Relaxed point defects in Y3ScO6 (Ia-3)

Each is one defect in a periodic cell, named by the atoms that it adds and removes. Nearby atoms may have rearranged, and its site needn't be the most stable one. Unless it was free, the lattice is the bulk crystal's, which may come from another functional.

P in place of one O atom (O47PSc8Y24, charge -1), loosely relaxed in r2SCAN:
80
Lattice="0 0 -10.4212 0 10.4212 0 10.4212 0 0" pbc="T T T"
Sc 0.002 0.005 -10.41
Y 7.772 2.234 -10.393
Y 2.614 2.989 -10.385
Sc 5.207 5.216 -10.415
Sc 10.411 5.282 -10.361
Y 7.801 7.456 -10.402
O 3.818 1.331 -9.481
O 1.413 6.57 -9.473
O 9.02 9.081 -9.488
O 6.613 3.88 -9.432
O 9.45 1.426 -9.101
O 0.935 3.813 -9.082
O 6.183 6.591 -9.071
O 4.275 8.956 -9.139
O 6.522 0.946 -9.036
O 3.887 4.244 -8.988
O 9.083 6.197 -8.96
O 1.353 9.428 -9.032
Y 5.242 2.6 -8.188
Y 0.014 7.816 -8.191
Y 3.027 10.377 -7.863
Y 8.139 10.39 -7.868
Y 2.243 5.247 -7.834
Y 7.479 5.174 -7.78
Y 5.212 7.781 -7.455
Y 0.026 2.569 -7.421
O 1.385 0.912 -6.808
O 6.533 9.411 -6.651
O 4.369 1.325 -6.61
O 9.129 4.227 -6.56
O 3.903 6.148 -6.623
O 9.389 8.932 -6.61
O 6.22 3.747 -6.511
O 0.98 6.651 -6.534
O 8.918 1.272 -6.311
O 1.507 3.924 -6.272
O 6.636 6.506 -6.177
O 3.804 9.051 -6.186
Y 2.774 2.312 -5.391
Sc 10.418 10.3 -5.367
Sc 5.254 5.182 -5.198
Y 2.626 7.422 -5.206
Y 7.809 8.15 -5.224
Sc 5.235 10.385 -5.218
Y 7.926 2.921 -5.13
Sc 0.031 5.157 -5.143
O 3.86 3.882 -4.278
O 9.028 6.557 -4.26
O 1.433 9.062 -4.27
O 6.658 1.306 -4.236
P 0.694 1.755 -4.058
O 3.919 0.946 -3.856
O 4.266 6.601 -3.868
O 6.185 8.983 -3.879
O 6.548 4.236 -3.773
O 1.35 6.158 -3.781
O 9.08 9.395 -3.838
O 9.377 3.946 -3.736
Y 5.226 2.578 -2.986
Y 0.011 7.824 -2.985
Y 2.218 0.05 -2.651
Y 2.971 5.165 -2.617
Y 8.143 5.284 -2.585
Y 7.509 10.415 -2.621
Y 5.194 7.824 -2.245
Y 10.341 2.747 -1.911
O 6.496 6.202 -1.386
O 0.969 9.036 -1.362
O 3.877 9.478 -1.446
O 9.047 0.964 -1.334
O 6.17 1.4 -1.344
O 4.253 3.774 -1.33
O 1.337 4.361 -1.304
O 9.442 6.69 -1.312
O 3.779 6.528 -0.971
O 6.631 9.09 -0.974
O 1.401 1.356 -0.879
O 8.887 4.005 -0.828
Y 2.595 8.192 -0.048
Sc 5.204 10.415 -0.043

P in place of one O atom (O47PSc8Y24, charge +1), loosely relaxed in r2SCAN:
80
Lattice="0 0 -10.4212 0 10.4212 0 10.4212 0 0" pbc="T T T"
Y 7.766 2.198 -10.375
Y 2.658 2.984 -10.377
Sc 10.408 10.356 -10.371
Sc 0.009 5.256 -10.348
O 1.399 6.575 -9.466
O 9.029 9.039 -9.488
O 3.791 1.322 -9.438
O 6.634 3.859 -9.429
O 9.477 1.387 -9.102
O 0.956 3.788 -9.09
O 6.19 6.594 -9.085
O 4.238 8.986 -9.099
O 6.501 0.923 -9.028
O 3.922 4.247 -9.003
O 9.093 6.177 -8.962
O 1.333 9.441 -8.979
Y 5.232 2.589 -8.183
Y 0 7.805 -8.172
Y 2.307 5.269 -7.882
Y 8.099 10.336 -7.89
Y 7.476 5.177 -7.792
Y 2.975 10.4 -7.798
Y 5.208 7.793 -7.464
Y 0.021 2.563 -7.4
O 4.317 1.377 -6.565
O 3.893 6.191 -6.596
O 9.384 8.931 -6.555
O 6.516 9.405 -6.606
O 1.349 0.91 -6.536
O 6.188 3.758 -6.521
O 9.134 4.221 -6.538
O 0.982 6.65 -6.519
O 8.819 1.241 -6.379
O 1.585 3.963 -6.35
O 6.626 6.501 -6.181
O 3.797 9.079 -6.169
Y 2.768 2.382 -5.348
Sc 0.121 5.235 -5.278
Sc 10.251 10.312 -5.317
Y 7.795 2.871 -5.234
Sc 5.243 5.218 -5.191
Y 2.633 7.48 -5.18
Y 7.773 8.105 -5.188
Sc 5.214 10.38 -5.21
P 0.23 2.309 -4.291
O 9.04 6.439 -4.253
O 1.364 9.193 -4.254
O 6.597 1.289 -4.235
O 3.868 3.917 -4.246
O 4.258 6.625 -3.861
O 6.157 8.981 -3.864
O 3.784 1.024 -3.82
O 6.614 4.198 -3.787
O 1.354 6.179 -3.799
O 9.046 9.383 -3.814
O 9.557 3.574 -3.722
Y 5.219 2.591 -2.961
Y 0 7.802 -2.972
Y 2.251 0.002 -2.58
Y 2.97 5.195 -2.59
Y 8.193 5.182 -2.566
Y 7.458 10.401 -2.593
Y 5.208 7.8 -2.223
Y 10.399 2.628 -1.765
O 3.851 9.464 -1.452
O 6.56 6.148 -1.437
O 9.06 0.901 -1.327
O 6.155 1.391 -1.328
O 4.265 3.787 -1.326
O 1.348 4.319 -1.313
O 9.457 6.629 -1.329
O 0.972 8.991 -1.338
O 1.472 1.295 -0.92
O 3.808 6.528 -0.941
O 6.611 9.072 -0.943
O 8.932 3.932 -0.833
Sc 5.239 5.198 0
Y 7.815 7.421 -0.002
Y 2.603 8.179 -0.012
Sc 5.187 10.406 -0.006

P in place of one O atom (O47PSc8Y24, charge +3), loosely relaxed in r2SCAN:
80
Lattice="0 0 -10.4212 0 10.4212 0 10.4212 0 0" pbc="T T T"
Y 2.68 2.972 -10.376
Sc 0.001 5.274 -10.378
Y 7.815 7.43 -10.419
Sc 0.017 10.362 -10.412
O 6.662 3.865 -9.468
O 9.073 9.037 -9.533
O 3.809 1.317 -9.449
O 1.466 6.538 -9.435
O 9.478 1.373 -9.152
O 6.53 0.928 -9.068
O 6.186 6.605 -9.092
O 4.25 8.993 -9.092
O 3.926 4.259 -8.991
O 9.115 6.169 -8.978
O 1.346 9.459 -8.989
O 1.041 3.757 -8.937
Y 5.271 2.588 -8.229
Y 0.02 7.807 -8.21
Y 2.298 5.259 -7.892
Y 8.086 10.301 -7.949
Y 7.464 5.193 -7.815
Y 2.992 10.398 -7.825
Y 10.329 2.516 -7.479
Y 5.189 7.77 -7.465
O 4.389 1.346 -6.599
O 9.104 4.239 -6.565
O 3.86 6.15 -6.583
O 9.443 8.922 -6.574
O 6.525 9.383 -6.643
O 1.361 1.023 -6.511
O 6.161 3.773 -6.543
O 0.988 6.566 -6.545
O 8.772 1.196 -6.422
O 6.626 6.511 -6.177
O 3.797 9.08 -6.172
O 1.148 3.648 -5.576
Sc 10.271 10.32 -5.381
Y 2.959 2.233 -5.299
Y 7.749 2.872 -5.292
Sc 5.248 5.23 -5.198
Sc 10.349 5.454 -5.232
Y 2.628 7.486 -5.178
Y 7.767 8.148 -5.213
Sc 5.28 10.337 -5.233
P 0.253 2.628 -4.598
O 3.871 3.898 -4.265
O 1.372 9.243 -4.261
O 6.616 1.29 -4.242
O 8.97 6.529 -4.201
O 4.24 6.626 -3.868
O 6.179 8.977 -3.879
O 9.079 9.486 -3.867
O 3.857 0.988 -3.807
O 9.661 3.701 -3.805
O 6.646 4.19 -3.795
O 1.299 6.25 -3.787
Y 5.263 2.617 -2.933
Y 10.414 7.882 -2.942
Y 2.96 5.21 -2.601
Y 2.33 10.387 -2.557
Y 7.458 10.404 -2.601
Y 8.173 5.207 -2.545
Y 5.232 7.785 -2.234
Y 0.042 2.655 -1.882
O 9.125 0.948 -1.43
O 6.572 6.147 -1.429
O 3.892 9.435 -1.443
O 6.18 1.391 -1.34
O 4.259 3.8 -1.332
O 1.358 4.306 -1.282
O 9.488 6.624 -1.311
O 1.012 9 -1.333
O 1.501 1.321 -0.998
O 3.814 6.524 -0.961
O 6.635 9.072 -0.954
O 9.006 3.911 -0.886
Y 7.793 2.207 -0.007
Sc 5.234 5.205 -0.005
Y 2.643 8.169 -0.005
Sc 5.218 10.399 -0.012

P in place of one O atom (O47PSc8Y24, atomic moments summing to 0.7 μB), loosely relaxed in r2SCAN:
80
Lattice="0 0 -10.4212 0 10.4212 0 10.4212 0 0" pbc="T T T"
Y 7.749 2.213 -10.382
Y 2.636 2.992 -10.371
Sc 5.216 5.21 -10.413
Y 7.799 7.442 -10.409
Sc 10.402 10.39 -10.383
Sc 10.419 5.286 -10.341
O 3.808 1.327 -9.467
O 1.413 6.565 -9.452
O 9.012 9.066 -9.476
O 6.61 3.869 -9.425
O 9.443 1.411 -9.092
O 0.938 3.801 -9.073
O 6.18 6.588 -9.077
O 4.259 8.958 -9.135
O 6.507 0.93 -9.027
O 3.889 4.245 -8.975
O 9.081 6.191 -8.956
O 1.337 9.421 -9.015
Y 5.235 2.594 -8.18
Y 0.003 7.804 -8.179
Y 3.008 10.377 -7.852
Y 8.118 10.374 -7.862
Y 2.247 5.242 -7.824
Y 7.472 5.17 -7.782
Y 5.202 7.777 -7.458
Y 0.017 2.559 -7.424
O 1.374 0.904 -6.748
O 4.351 1.333 -6.597
O 9.122 4.218 -6.553
O 3.886 6.16 -6.605
O 9.375 8.922 -6.591
O 6.52 9.404 -6.629
O 6.207 3.744 -6.505
O 0.969 6.642 -6.514
O 8.908 1.258 -6.303
O 1.497 3.915 -6.252
O 6.622 6.498 -6.177
O 3.796 9.057 -6.181
Y 2.783 2.328 -5.39
Sc 10.361 10.273 -5.375
Y 7.881 2.904 -5.155
Sc 0.045 5.182 -5.176
Sc 5.248 5.19 -5.191
Y 2.625 7.445 -5.191
Y 7.781 8.125 -5.205
Sc 5.218 10.375 -5.214
O 3.854 3.888 -4.269
O 9.021 6.504 -4.25
O 1.404 9.138 -4.269
O 6.625 1.297 -4.234
P 0.569 1.869 -4.074
O 4.258 6.606 -3.863
O 6.168 8.982 -3.871
O 3.846 0.973 -3.848
O 6.574 4.219 -3.773
O 1.348 6.18 -3.776
O 9.065 9.384 -3.839
O 9.48 3.807 -3.738
Y 5.214 2.58 -2.977
Y -0.001 7.818 -2.975
Y 2.215 0.054 -2.599
Y 2.966 5.176 -2.603
Y 8.169 5.231 -2.574
Y 7.489 10.408 -2.612
Y 5.195 7.812 -2.236
Y 10.352 2.714 -1.793
O 3.847 9.479 -1.457
O 6.521 6.176 -1.406
O 0.959 9.026 -1.355
O 9.042 0.934 -1.315
O 6.156 1.393 -1.341
O 4.252 3.776 -1.325
O 1.341 4.357 -1.289
O 9.448 6.667 -1.314
O 3.788 6.527 -0.959
O 6.615 9.081 -0.963
O 1.419 1.336 -0.875
O 8.886 3.987 -0.807
Y 2.59 8.182 -0.037
Sc 5.192 10.409 -0.032

P in place of one O atom (O47PSc8Y24, charge +2, atomic moments summing to 0.7 μB), loosely relaxed in r2SCAN:
80
Lattice="0 0 -10.4212 0 10.4212 0 10.4212 0 0" pbc="T T T"
Y 7.771 2.201 -10.395
Y 2.671 2.987 -10.368
Sc 5.228 5.206 -10.407
Y 7.813 7.426 -10.42
Y 2.615 8.162 -10.418
Sc 10.417 10.356 -10.388
Sc 0.017 5.271 -10.341
O 9.04 9.043 -9.506
O 3.794 1.321 -9.439
O 6.637 3.861 -9.442
O 1.43 6.547 -9.428
O 9.475 1.381 -9.129
O 0.963 3.779 -9.058
O 6.187 6.6 -9.082
O 4.237 8.992 -9.09
O 6.507 0.926 -9.041
O 3.905 4.251 -8.975
O 9.098 6.175 -8.963
O 1.335 9.452 -8.982
Y 5.239 2.589 -8.203
Y 0.01 7.808 -8.194
Y 8.091 10.329 -7.911
Y 2.269 5.221 -7.82
Y 7.466 5.182 -7.799
Y 2.975 10.401 -7.807
Y 5.188 7.78 -7.461
Y 10.401 2.555 -7.436
O 4.334 1.374 -6.573
O 3.87 6.173 -6.579
O 9.387 8.915 -6.572
O 6.515 9.395 -6.615
O 1.346 0.949 -6.508
O 6.157 3.766 -6.529
O 9.106 4.214 -6.54
O 0.973 6.656 -6.522
O 8.81 1.232 -6.392
O 1.459 3.913 -6.186
O 6.617 6.502 -6.177
O 3.794 9.085 -6.167
Sc 10.259 10.276 -5.366
Y 2.84 2.34 -5.335
Y 7.742 2.87 -5.274
Sc 0.062 5.326 -5.286
Sc 5.237 5.23 -5.186
Y 2.633 7.49 -5.172
Y 7.761 8.111 -5.191
Sc 5.232 10.36 -5.214
P 0.212 2.315 -4.339
O 1.363 9.212 -4.252
O 6.593 1.287 -4.235
O 3.873 3.911 -4.24
O 9.017 6.449 -4.237
O 4.254 6.631 -3.859
O 6.16 8.98 -3.867
O 3.796 1.021 -3.815
O 9.622 3.54 -3.78
O 6.633 4.187 -3.787
O 1.336 6.198 -3.797
O 9.06 9.416 -3.84
Y 10.416 7.822 -2.957
Y 5.229 2.598 -2.939
Y 2.972 5.205 -2.591
Y 8.178 5.198 -2.552
Y 2.288 10.401 -2.56
Y 7.458 10.399 -2.597
Y 5.219 7.794 -2.221
Y 0.015 2.656 -1.757
O 9.091 0.927 -1.379
O 6.564 6.145 -1.43
O 3.867 9.447 -1.441
O 6.163 1.384 -1.33
O 4.265 3.796 -1.315
O 1.358 4.328 -1.3
O 9.462 6.629 -1.319
O 0.988 8.985 -1.333
O 1.49 1.304 -0.945
O 8.954 3.927 -0.854
O 3.813 6.527 -0.945
O 6.619 9.074 -0.945
Sc 5.195 10.401 -0.003
